Relaxed crystal structures

In3As5O12 (I-43m), relaxed in r2SCAN+rVV10:
{"group": "I-43m", "cell": {"a": 10.238}, "sites": [["In", "12d", 0.25, 0.5, 0], ["As", "12e", 0.2881, 0, 0], ["As", "8c", 0.2518, 0.2518, 0.2518], ["O", "24g", 0.1407, 0.1407, 0.3339], ["O", "24g", 0.0962, 0.0962, 0.603]]}

In3As4Br9 (R3m), relaxed in r2SCAN+rVV10:
{"group": "R3m", "cell": {"a": 19.036, "c": 10.021}, "sites": [["In", "18c", 0.3975, 0.0007, 0], ["Br", "18c", 0.2056, -0.0001, 0.4987], ["Br", "18c", 0.3989, -0.0001, 0.5002], ["Br", "9b", 0.1316, 0.8684, 0.1889], ["Br", "9b", 0.8692, 0.1308, 0.8115], ["As", "9b", 0.9576, 0.0424, 0.2365], ["As", "3a", 0, 0, 0.435], ["As", "9b", 0.0425, 0.9575, 0.742], ["As", "3a", 0, 0, 0.94]]}

In3As4F9 (R-3m), relaxed in r2SCAN+rVV10:
{"group": "R-3m", "cell": {"a": 12.568, "c": 15.154}, "sites": [["In", "18h", 0.8977, 0.1023, 0.1056], ["F", "18h", 0.071, 0.929, 0.1496], ["F", "18f", 0.2118, 0, 0], ["F", "18g", 0.5993, 0, 0.5], ["As", "6c", 0, 0, 0.3578], ["As", "18h", 0.9052, 0.0948, 0.4525]]}

In3As5F12 (P63mc), relaxed in r2SCAN+rVV10:
{"group": "P6_3mc", "cell": {"a": 7.883, "c": 13.358}, "sites": [["In", "6c", 0.5018, 0.4982, 0], ["F", "6c", 0.4442, 0.5558, 0.153], ["F", "6c", 0.5418, 0.4582, 0.8544], ["F", "6c", 0.2114, 0.7886, 0.9846], ["F", "6c", 0.7875, 0.2125, 0.039], ["As", "2b", "1/3", "2/3", 0.2386], ["As", "6c", 0.8973, 0.1027, 0.2466], ["As", "2a", 0, 0, 0.3942]]}

In5As11O24 (C2), relaxed in r2SCAN+rVV10:
{"group": "I2", "cell": {"a": 10.233, "b": 10.846, "c": 10.017, "beta": 88.54}, "sites": [["In", "4c", 0.2398, 0.5, 0.0216], ["In", "4c", 0.5212, -0.0403, 0.2387], ["In", "2b", 0, 0.7327, 0.5], ["As", "2b", 0, 0.1759, 0.5], ["As", "4c", 0.2761, 0.0211, 0.0182], ["As", "4c", -0.0028, -0.0473, 0.282], ["As", "2a", 0, 0.2791, 0], ["As", "2a", 0, 0.6859, 0], ["As", "4c", 0.2414, 0.2513, 0.2624], ["As", "4c", 0.2535, 0.7326, 0.7557], ["O", "4c", 0.1476, 0.1342, 0.3549], ["O", "4c", 0.1132, 0.8262, 0.6793], ["O", "4c", 0.1124, 0.3159, 0.1651], ["O", "4c", 0.1639, 0.6499, 0.885], ["O", "4c", 0.3127, 0.1573, 0.1246], ["O", "4c", 0.3239, 0.8469, 0.85], ["O", "4c", 0.0892, 0.0609, 0.6009], ["O", "4c", 0.1056, 0.8901, 0.3984], ["O", "4c", 0.0756, 0.5834, 0.1167], ["O", "4c", 0.1111, 0.3837, 0.9176], ["O", "4c", 0.6034, 0.0855, 0.0978], ["O", "4c", 0.6301, 0.9208, 0.892]]}

In3As5F12 (Cc), relaxed in r2SCAN+rVV10:
{"group": "Cc", "cell": {"a": 7.87, "b": 13.662, "c": 13.22, "beta": 90.08}, "sites": [["In", "4a", 0, 0.5011, 0], ["In", "4a", 0.7513, 0.7504, -0.0031], ["In", "4a", 0.002, 0.3332, 0.2489], ["As", "4a", 0.2544, 0.7519, 0.0019], ["As", "4a", -0.0035, 0.8967, 0.2397], ["As", "4a", 0.1505, 0.051, 0.2382], ["As", "4a", 0.8419, 0.0508, 0.2428], ["As", "4a", 0.0025, -0.0013, 0.3895], ["F", "4a", -0.0062, 0.451, 0.1486], ["F", "4a", 0.6729, 0.773, 0.1451], ["F", "4a", 0.3206, 0.7737, 0.1419], ["F", "4a", -0.0044, 0.5482, 0.8507], ["F", "4a", 0.8173, 0.7254, 0.8464], ["F", "4a", 0.1768, 0.7269, 0.8474], ["F", "4a", -0.0097, 0.217, 0.9741], ["F", "4a", 0.3187, 0.8874, 0.9764], ["F", "4a", 0.6723, 0.8917, 0.9665], ["F", "4a", -0.0041, 0.7926, 0.0303], ["F", "4a", 0.1853, 0.6022, 0.0334], ["F", "4a", 0.812, 0.6051, 0.0273]]}

In6As10O23 (Cm), relaxed in r2SCAN+rVV10:
{"group": "Cm", "cell": {"a": 10.2, "b": 14.53, "c": 8.791, "beta": 124.48}, "sites": [["In", "4b", 0, 0.1228, 0], ["In", "4b", 0.1285, 0.2645, 0.7713], ["In", "4b", 0.222, 0.1296, 0.4885], ["As", "2a", 0.0947, 0, 0.7351], ["As", "2a", 0.3578, 0, 0.2904], ["As", "2a", 0.6281, 0, 0.7853], ["As", "2a", 0.9112, 0, 0.2194], ["As", "4b", 0.2723, 0.3485, 0.5232], ["As", "4b", 0.3701, 0.2428, 0.2377], ["As", "4b", 0.4462, 0.1319, 0.9422], ["O", "2a", 0.1079, 0, 0.441], ["O", "2a", 0.1083, 0, 0.9461], ["O", "2a", 0.454, 0, 0.5402], ["O", "4b", 0.1684, 0.2592, 0.5567], ["O", "4b", 0.171, 0.2579, 0.049], ["O", "4b", 0.2319, 0.0936, 0.2604], ["O", "4b", 0.2331, 0.0948, 0.7787], ["O", "4b", 0.24, 0.4058, 0.7853], ["O", "4b", 0.3324, 0.2615, 0.4216], ["O", "4b", 0.3798, 0.2422, 0.9529], ["O", "4b", 0.4501, 0.1444, 0.7424], ["O", "4b", 0.461, 0.3525, 0.2455], ["O", "4b", 0.4638, 0.3423, 0.7331]]}
